Relaxed structures from a DFT study of interstitial H in amorphous In-Ga-Zn oxide (In:Ga:Zn = 5:1:6)

They can include metastable forms and reference structures, such as a clean host or a free molecule. Learned potentials proposed many of the starting structures, and made any amorphous part.

A periodic cell (Ga6HIn30O90Zn36, charge -1), relaxed in HSE06:
163
Lattice="12.7801 0 0 0 12.7801 0 0 0 12.7801" pbc="T T T"
Zn 1.576 2.957 0.017
Zn 8.157 6.961 0.127
Zn 11.827 1.258 0.157
Zn 1.928 6.068 0.214
O 2.157 10.294 0.187
Zn 9.79 3.976 0.364
O 12.092 10.044 0.39
O 7.295 0.022 0.502
O 5.682 9.625 0.537
O 4.149 12.735 0.639
In 11.709 6.31 0.748
Zn 4.66 7.964 0.836
O 5.377 2.809 1.122
O 10.742 12.671 1.133
In 8.916 1.057 1.239
O 0.315 2.304 1.238
Zn 6.867 4.045 1.28
In 5.695 11.627 1.347
O 0.769 5.575 1.704
O 8.071 8.011 1.683
O 8.513 3.033 1.754
In 8.681 9.932 1.763
O 10.84 4.646 1.986
Zn 2.467 10.095 2.153
O 11.206 7.557 2.341
O 1.266 8.585 2.384
In 12.105 9.43 2.403
Zn 12.638 3.999 2.647
Zn 1.118 1.238 2.727
Ga 4.992 2.068 2.733
O 6.666 5.372 2.651
O 4.522 7.665 2.725
O 4.234 10.658 2.748
O 7.079 10.778 2.821
O 10.277 10.383 2.962
O 3.153 1.606 3.082
Zn 7.829 6.824 3.136
O 1.849 11.896 3.06
Zn 10.703 12.323 3.136
O 5.656 0.382 3.165
O 9.02 0.551 3.335
In 9.383 3.943 3.406
In 1.461 6.713 3.439
O 2.942 5.246 3.513
In 5.646 9.254 3.455
In 4.927 5.797 3.635
O 12.383 0.293 3.665
In 3.742 12.399 3.849
Ga 10.996 6.715 3.947
Zn 7.344 12.493 3.942
O 0.803 2.894 3.98
O 5.017 3.303 4.091
O 9.31 5.944 4.161
O 12.431 5.609 4.28
In 2.82 3.365 4.361
O 12.416 10.155 4.359
O 6.866 7.834 4.462
Ga 0.691 11.652 4.514
O 10.792 3.048 4.734
O 7.963 3.092 4.67
Zn 12.417 1.623 5.131
Zn 10.547 9.851 5.051
O 1.811 7.622 5.281
O 11.053 7.958 5.277
In 9.272 1.653 5.363
O 5.122 9.776 5.418
O 8.677 10.298 5.403
O 1.93 10.42 5.632
O 5.152 5.431 5.661
Zn 3.305 8.983 5.733
In 6.365 3.74 5.756
O 10.418 12.687 5.847
O 7.633 0.208 5.893
Zn 0.44 9.022 5.857
O 3.938 12.549 5.891
In 12.03 4.484 6.036
Zn 8.8 6.102 6.052
In 7.26 8.977 6.084
O 0.534 12.666 6.083
O 3.038 2.757 6.263
Ga 8.951 11.747 6.427
O 12.409 2.58 6.881
Zn 5.122 11.207 6.869
O 1.117 4.86 6.999
O 7.564 5 6.984
O 10.503 5.535 7.063
O 8.667 7.779 7.125
O 11.313 10.047 7.094
Zn 11.781 11.954 7.145
In 4.287 1.413 7.211
Zn 5.301 6.337 7.228
O 3.752 7.659 7.182
In 2.125 11.814 7.207
In 1.887 6.712 7.359
In 10.892 7.767 7.369
O 9.176 2.211 7.468
O 6.029 2.537 7.489
O 0.29 8.061 7.638
In 1.592 2.897 7.734
O 6.388 9.804 7.749
O 3.589 10.48 8.048
In 7.484 1.016 8.089
O 2.508 0.831 8.192
Zn 11.118 2.034 8.247
O 8.697 11.795 8.227
O 5.626 12.717 8.164
In 8.942 4.214 8.307
Zn 4.794 8.823 8.373
O 11.459 0.234 8.787
O 0.878 11.136 8.849
O 5.897 7.003 8.877
Zn 7.803 7.547 8.873
Zn 12.337 9.613 8.987
O 3.506 3.03 9.145
Zn 7.392 10.722 9.101
O 10.8 8.146 9.436
O 2.621 6.322 9.543
O 10.559 3.414 9.582
O 0.734 2.479 9.652
Zn 5.51 3.02 9.65
O 12.451 5.835 9.665
O 8.713 5.957 9.661
Zn 9.932 12.294 9.771
O 7.583 3.457 9.878
In 2.629 10.211 9.883
Zn 4.878 12.455 9.966
O 8.389 0.794 10.053
Zn 2.512 1.492 10.065
O 7.966 9.087 10.13
Zn 12.765 12.379 10.074
Zn 2.989 4.467 10.275
O 4.377 8.966 10.335
Zn 0.972 7.054 10.369
In 12.503 3.986 10.539
In 10.598 6.265 10.453
O 1.059 9.037 10.535
O 11.138 10.711 10.517
In 4.443 6.846 10.622
O 3.096 12.083 10.593
Zn 9.195 2.438 10.7
O 5.042 4.776 10.662
O 6.357 11.316 10.654
O 5.528 1.385 10.814
In 7.074 5.253 10.859
In 9.836 9.156 11.052
Zn 7.116 0.247 11.399
In 6.236 9.343 11.378
H 10.389 12.741 11.482
O 1.624 4.508 11.709
O 6.45 7.202 11.74
O 2.704 1.687 11.998
O 11.241 4.875 12.006
O 0.239 12.705 11.954
O 10.008 7.365 12.171
O 10.053 2.152 12.438
O 0.431 7.359 12.388
Ga 0.782 9.2 12.397
Ga 10.973 11.438 12.442
Zn 4.643 1.659 12.526
O 3.542 6.928 12.522
In 2.315 12.363 12.517
O 8.045 4.99 12.691
O 9.329 10.426 12.653

A periodic cell (Ga6HIn30O90Zn36, charge -1), relaxed in r2SCAN:
163
Lattice="12.7801 0 0 0 12.7801 0 0 0 12.7801" pbc="T T T"
Zn 1.965 5.869 0.186
Zn 8.184 7.042 0.163
O 2.264 10.168 0.212
Zn 9.661 4.057 0.293
O 12.168 9.924 0.265
Zn 11.561 1.758 0.376
O 7.276 12.685 0.521
O 5.501 9.619 0.595
In 11.703 6.201 0.679
O 4.129 12.76 0.744
Zn 4.338 8.123 0.802
O 10.909 12.721 0.881
In 8.711 1.118 1.279
O 5.324 2.769 1.289
O 0.322 2.388 1.382
Zn 6.748 4.094 1.359
In 5.651 11.611 1.419
O 0.783 5.503 1.667
O 8.395 3.094 1.78
O 7.999 7.888 1.842
In 8.568 9.842 1.764
O 10.828 4.566 1.908
O 11.149 7.52 2.23
Zn 2.42 10.06 2.221
O 1.237 8.525 2.28
In 12.088 9.363 2.31
Zn 12.658 3.97 2.676
O 4.273 7.682 2.707
O 10.284 10.417 2.747
Zn 1.151 1.28 2.772
O 4.152 10.647 2.798
O 7.006 10.687 2.844
Ga 4.945 1.99 2.897
O 6.493 5.243 2.875
Zn 10.737 12.361 2.908
O 1.8 11.87 2.991
O 3.094 1.542 3.228
Zn 7.686 6.693 3.229
O 5.646 0.283 3.25
O 9.008 0.442 3.252
In 9.384 3.938 3.382
In 1.48 6.648 3.374
In 5.547 9.194 3.385
O 12.345 0.305 3.615
O 2.921 5.146 3.568
In 4.809 5.957 3.805
Ga 10.951 6.73 3.865
In 3.685 12.339 3.963
Zn 7.354 12.279 4.044
O 0.76 2.909 4.103
O 9.282 5.935 4.132
O 12.391 5.636 4.188
O 12.388 10.132 4.279
O 4.916 3.007 4.416
Ga 0.637 11.663 4.438
O 6.57 7.663 4.527
O 7.946 3.059 4.618
In 2.765 3.338 4.595
O 10.769 3.027 4.682
Zn 10.429 9.858 4.794
Zn 12.352 1.599 5.141
O 1.903 7.624 5.183
O 10.976 8.013 5.159
O 8.529 10.354 5.152
In 9.22 1.593 5.298
O 5.141 9.91 5.359
O 1.976 10.455 5.513
Zn 0.532 8.976 5.61
In 6.392 3.759 5.733
O 4.923 5.295 5.783
Zn 3.365 9.059 5.757
O 10.447 12.763 5.839
O 7.693 0.092 5.902
In 11.985 4.494 5.954
Zn 8.816 6.146 6.019
In 7.16 9.028 5.979
O 0.507 12.62 6.05
O 3.856 12.637 6.035
Ga 9.143 11.557 6.427
O 2.735 2.575 6.493
O 1.115 4.903 6.784
O 10.736 10.256 6.844
O 12.284 2.583 6.865
O 7.524 5.096 6.947
Zn 5.139 11.285 6.904
O 10.475 5.587 7.019
O 8.623 7.856 7.026
Zn 11.779 11.91 7.095
O 3.769 7.72 7.162
In 2.125 11.832 7.176
In 4.307 1.582 7.301
Zn 5.301 6.278 7.259
In 1.897 6.718 7.266
In 10.78 8.031 7.283
O 9.113 2.238 7.4
O 0.214 8.148 7.402
O 6.135 2.55 7.463
O 6.374 9.858 7.701
In 7.498 0.942 7.985
In 1.32 2.997 7.951
O 3.6 10.494 7.992
Zn 10.952 1.953 8.119
O 5.549 0.017 8.21
In 8.96 4.267 8.239
O 8.664 11.809 8.189
Zn 4.872 8.808 8.385
O 1.796 0.748 8.583
O 0.867 10.87 8.715
O 11.488 0.206 8.756
Zn 7.809 7.525 8.788
O 5.922 6.976 8.861
Zn 12.684 9.239 9.067
Zn 7.453 10.639 9.076
O 3.799 2.708 9.197
O 2.725 6.222 9.425
O 10.938 8.392 9.449
O 10.542 3.38 9.472
O 12.49 5.924 9.58
O 8.786 6.001 9.611
Zn 0.385 12.525 9.634
Zn 9.897 12.337 9.66
Zn 5.707 2.939 9.795
O 7.619 3.521 9.89
In 2.758 10.145 9.869
O 8.446 0.813 10.049
O 8.047 9.025 9.981
Zn 5.037 12.417 10.047
Zn 2.829 1.283 10.13
Zn 3.115 4.334 10.135
In 12.562 3.917 10.231
O 4.505 8.979 10.34
In 10.674 6.369 10.415
Zn 1.164 6.815 10.456
O 1.246 8.886 10.548
Zn 9.204 2.501 10.648
In 4.491 6.859 10.628
O 6.483 11.288 10.641
O 3.244 12.017 10.604
O 5.061 4.763 10.668
In 7.119 5.331 10.852
O 10.672 11.141 10.942
O 5.618 1.339 10.993
In 9.8 9.265 11.13
H 0.146 1.276 11.299
Zn 7.239 0.189 11.424
O 12.545 2.158 11.485
O 1.726 4.457 11.572
In 6.492 9.367 11.552
O 0.451 12.356 11.638
O 6.497 7.212 11.725
O 11.194 4.842 11.884
O 2.679 1.608 12.018
O 10.033 7.405 12.157
O 0.457 7.225 12.342
O 3.417 6.971 12.449
Ga 0.946 9.008 12.433
Ga 11.69 11.615 12.396
O 9.751 2.154 12.476
O 8.388 9.883 12.538
In 2.417 12.245 12.54
Zn 4.628 1.673 12.641
Zn 1.406 2.896 12.659
O 7.955 5.054 12.769

A periodic cell (Ga6HIn30O90Zn36, charge -1), relaxed in HSE06:
163
Lattice="12.7801 0 0 0 12.7801 0 0 0 12.7801" pbc="T T T"
Zn 8.208 7.038 0.144
Zn 1.999 5.861 0.204
O 2.242 10.182 0.231
Zn 9.668 4.068 0.305
O 12.18 9.922 0.271
Zn 11.559 1.745 0.37
O 7.263 12.698 0.532
O 5.511 9.621 0.573
In 11.742 6.182 0.688
O 4.123 12.724 0.735
Zn 4.411 8.08 0.825
O 10.929 12.709 0.856
In 8.672 1.149 1.284
O 5.333 2.758 1.282
Zn 6.747 4.103 1.347
O 0.326 2.373 1.381
In 5.645 11.592 1.419
O 0.799 5.5 1.683
O 8.393 3.114 1.797
O 8.082 7.872 1.828
In 8.551 9.835 1.751
O 10.837 4.56 1.918
O 11.191 7.493 2.233
Zn 2.414 10.072 2.234
O 1.233 8.529 2.327
In 12.082 9.347 2.304
Zn 12.668 3.955 2.674
O 4.321 7.676 2.729
O 10.274 10.399 2.721
Zn 1.148 1.265 2.777
O 6.478 5.295 2.818
O 4.157 10.65 2.812
O 6.998 10.678 2.837
Ga 4.953 1.998 2.894
Zn 10.732 12.353 2.864
O 1.814 11.882 3.032
O 9.012 0.454 3.228
O 3.11 1.543 3.234
Zn 7.681 6.719 3.229
O 5.642 0.291 3.254
In 9.392 3.944 3.389
In 1.45 6.642 3.398
In 5.535 9.208 3.435
O 12.335 0.285 3.611
O 2.892 5.147 3.595
In 4.79 5.905 3.766
Ga 10.942 6.724 3.87
In 3.695 12.35 3.964
Zn 7.367 12.292 4.023
O 0.773 2.886 4.097
O 9.277 5.932 4.131
O 12.377 5.631 4.208
O 12.375 10.134 4.258
O 4.922 3.074 4.367
Ga 0.625 11.658 4.444
O 6.632 7.73 4.528
O 7.948 3.076 4.62
In 2.768 3.317 4.582
O 10.759 3.028 4.685
Zn 10.419 9.861 4.777
Zn 12.334 1.598 5.128
O 1.872 7.614 5.196
O 10.96 8.013 5.159
O 8.531 10.379 5.159
In 9.209 1.614 5.307
O 5.115 9.904 5.383
O 1.94 10.441 5.536
Zn 0.507 8.973 5.601
In 6.395 3.761 5.739
O 4.987 5.332 5.744
O 10.44 0.018 5.847
Zn 3.338 9.062 5.788
O 7.701 0.111 5.891
In 11.966 4.497 5.969
Zn 8.823 6.138 6.032
In 7.19 9.049 5.992
O 0.505 12.617 6.047
O 3.832 12.648 6.034
Ga 9.145 11.587 6.419
O 2.768 2.635 6.507
O 1.079 4.919 6.809
O 10.732 10.274 6.83
O 12.285 2.589 6.856
Zn 5.12 11.286 6.908
O 7.545 5.069 6.954
O 10.467 5.56 7.026
O 8.63 7.858 7.035
Zn 11.771 11.931 7.088
Zn 5.255 6.303 7.246
O 3.724 7.707 7.182
In 2.115 11.825 7.171
In 4.292 1.58 7.322
In 1.856 6.725 7.262
In 10.763 8.076 7.28
O 9.104 2.236 7.409
O 6.125 2.521 7.419
O 0.189 8.146 7.404
O 6.37 9.854 7.692
In 1.311 3.007 7.935
In 7.492 0.943 7.975
O 3.584 10.481 7.978
Zn 10.953 1.96 8.113
O 5.545 0.021 8.206
In 8.962 4.26 8.248
O 8.655 11.816 8.178
Zn 4.871 8.803 8.383
O 1.819 0.74 8.563
O 0.874 10.862 8.714
O 11.489 0.211 8.758
O 5.909 6.986 8.845
Zn 7.804 7.513 8.794
Zn 12.685 9.23 9.073
Zn 7.448 10.637 9.063
O 3.811 2.707 9.21
O 2.732 6.223 9.446
O 10.926 8.392 9.435
O 10.542 3.377 9.478
O 12.485 5.924 9.619
O 8.789 5.993 9.62
Zn 0.393 12.523 9.618
Zn 9.898 12.333 9.652
Zn 5.704 2.936 9.839
O 7.616 3.521 9.893
In 2.755 10.134 9.85
O 8.443 0.804 10.047
O 8.045 9.029 9.973
Zn 5.04 12.408 10.045
Zn 2.821 1.289 10.124
Zn 3.12 4.343 10.146
In 12.57 3.912 10.214
O 4.489 8.972 10.331
In 10.671 6.37 10.421
Zn 1.174 6.801 10.48
In 4.499 6.861 10.629
O 1.249 8.89 10.553
O 6.482 11.276 10.635
O 3.241 11.997 10.584
Zn 9.199 2.49 10.65
O 5.079 4.774 10.671
In 7.126 5.328 10.851
O 10.669 11.127 10.94
O 5.615 1.32 11.002
In 9.786 9.266 11.116
H 0.132 1.282 11.296
Zn 7.237 0.169 11.425
O 12.54 2.162 11.483
In 6.5 9.366 11.544
O 1.738 4.452 11.593
O 0.453 12.358 11.625
O 6.512 7.218 11.704
O 11.194 4.861 11.899
O 2.676 1.582 12.016
O 10.048 7.427 12.132
O 0.496 7.227 12.371
Ga 0.948 9.016 12.43
Ga 11.701 11.602 12.381
O 9.734 2.16 12.497
O 3.475 6.938 12.47
O 8.386 9.885 12.53
In 2.427 12.227 12.507
Zn 4.625 1.643 12.653
Zn 1.404 2.875 12.651
O 7.961 5.052 12.75

A periodic cell (Ga6In30O90Zn36), relaxed in r2SCAN:
162
Lattice="12.7801 0 0 0 12.7801 0 0 0 12.7801" pbc="T T T"
O 7.903 5.025 0.049
Zn 1.918 5.884 0.225
Zn 8.11 7.024 0.159
O 2.295 10.104 0.215
O 12.142 9.868 0.344
O 7.205 0.094 0.438
Zn 9.646 4.02 0.378
O 5.495 9.601 0.573
O 4.207 12.738 0.735
In 11.677 6.256 0.78
Zn 4.287 8.143 0.761
O 10.879 12.722 0.859
In 8.835 1.064 1.206
O 0.305 2.279 1.238
O 5.407 2.734 1.326
In 5.75 11.589 1.369
Zn 6.829 4.045 1.479
O 0.767 5.498 1.722
O 8.515 3.049 1.811
In 8.644 9.729 1.781
O 7.923 7.822 1.87
O 10.893 4.558 1.976
Zn 2.442 9.985 2.213
O 11.133 7.525 2.343
O 1.25 8.471 2.364
In 12.13 9.349 2.398
Zn 12.697 3.855 2.549
Zn 1.112 1.194 2.682
O 4.299 7.687 2.674
O 4.182 10.589 2.73
O 10.311 10.398 2.779
O 7.079 10.651 2.806
Ga 5.056 1.886 2.895
Zn 10.773 12.352 2.904
O 1.781 11.81 2.997
O 3.162 1.523 3.106
O 6.514 5.102 3.083
O 5.711 0.182 3.238
O 9.048 0.426 3.231
Zn 7.73 6.598 3.266
In 5.612 9.176 3.328
In 9.523 3.876 3.445
In 1.468 6.589 3.45
O 12.367 0.271 3.646
O 2.988 5.123 3.55
In 4.832 6.051 3.835
In 3.691 12.283 3.818
O 0.786 2.837 3.99
Ga 10.993 6.706 3.977
Zn 7.453 12.223 4.042
O 9.329 5.886 4.181
In 2.801 3.261 4.404
O 12.436 5.639 4.357
O 12.392 10.122 4.356
O 6.596 7.629 4.518
Ga 0.659 11.649 4.507
O 5.047 2.655 4.615
O 8.036 3.048 4.636
O 10.859 2.995 4.839
Zn 10.44 9.874 4.841
Zn 12.403 1.608 5.183
O 1.887 7.585 5.249
O 10.935 8.019 5.237
O 8.538 10.378 5.201
In 9.265 1.563 5.347
O 5.143 9.828 5.319
O 1.933 10.442 5.625
In 6.5 3.879 5.661
Zn 0.528 8.971 5.701
Zn 3.343 9.048 5.721
O 4.92 5.266 5.767
O 7.719 0.124 5.909
O 3.853 12.481 5.878
O 10.496 12.766 5.926
In 7.166 9.006 5.979
In 12.039 4.508 6.129
Zn 8.878 6.192 6.059
O 0.523 12.671 6.087
O 2.829 2.346 6.224
In 4.663 1.499 6.549
Ga 9.189 11.56 6.49
Zn 5.13 11.21 6.827
O 10.766 10.277 6.918
O 12.424 2.609 7.036
O 1.197 4.84 7.019
O 7.545 5.159 6.955
O 10.494 5.603 7.104
O 8.621 7.879 7.081
Zn 5.259 6.287 7.247
O 3.766 7.751 7.17
Zn 11.839 11.935 7.244
In 2.115 11.911 7.259
O 9.126 2.277 7.433
In 1.904 6.744 7.36
In 10.771 8.08 7.354
O 6.098 2.658 7.498
O 0.211 8.161 7.499
O 6.357 9.841 7.689
In 1.636 2.848 7.771
O 5.583 0.04 7.989
In 7.516 0.982 8.012
O 3.61 10.609 8.07
Zn 10.963 1.991 8.18
O 8.671 11.829 8.23
In 8.94 4.305 8.277
Zn 4.832 8.848 8.405
O 1.763 0.853 8.653
O 11.458 0.261 8.845
O 5.871 7.002 8.847
Zn 7.753 7.53 8.823
O 0.797 11.048 8.799
O 3.318 3.041 9.116
Zn 12.621 9.41 9.09
Zn 7.426 10.662 9.053
Zn 5.535 3.043 9.516
O 10.489 3.411 9.521
O 2.643 6.346 9.477
O 10.923 8.433 9.509
O 12.404 5.824 9.674
O 8.732 6.021 9.668
Zn 9.871 12.376 9.73
Zn 4.953 12.368 9.77
Zn 0.335 0.139 9.905
O 7.556 3.532 9.859
In 2.672 10.188 9.901
O 8.001 9.058 9.998
O 8.373 0.831 10.057
Zn 2.986 1.366 10.122
Zn 3.006 4.508 10.291
O 4.45 9.011 10.351
In 10.596 6.471 10.463
Zn 1.046 6.864 10.466
In 12.281 3.974 10.593
O 5.011 4.763 10.586
In 4.479 6.898 10.616
O 1.158 8.919 10.559
O 6.388 11.332 10.573
O 3.24 12.041 10.589
O 5.385 1.421 10.733
Zn 9.095 2.524 10.659
In 7.064 5.277 10.905
O 10.669 11.153 10.983
O 12.741 2.063 11.102
In 9.728 9.327 11.171
Zn 7.033 0.275 11.335
In 6.444 9.402 11.523
O 1.56 4.486 11.607
O 6.469 7.208 11.702
O 0.491 12.266 11.808
O 2.802 1.602 12.026
O 11.031 4.956 12.01
O 9.961 7.484 12.215
O 9.839 2.171 12.404
O 3.406 6.914 12.45
O 0.414 7.233 12.382
Ga 0.914 9.023 12.442
Zn 1.394 2.742 12.49
Ga 11.702 11.549 12.453
In 2.48 12.232 12.548
Zn 4.704 1.669 12.624
O 8.319 9.957 12.578
Zn 11.707 1.593 12.761
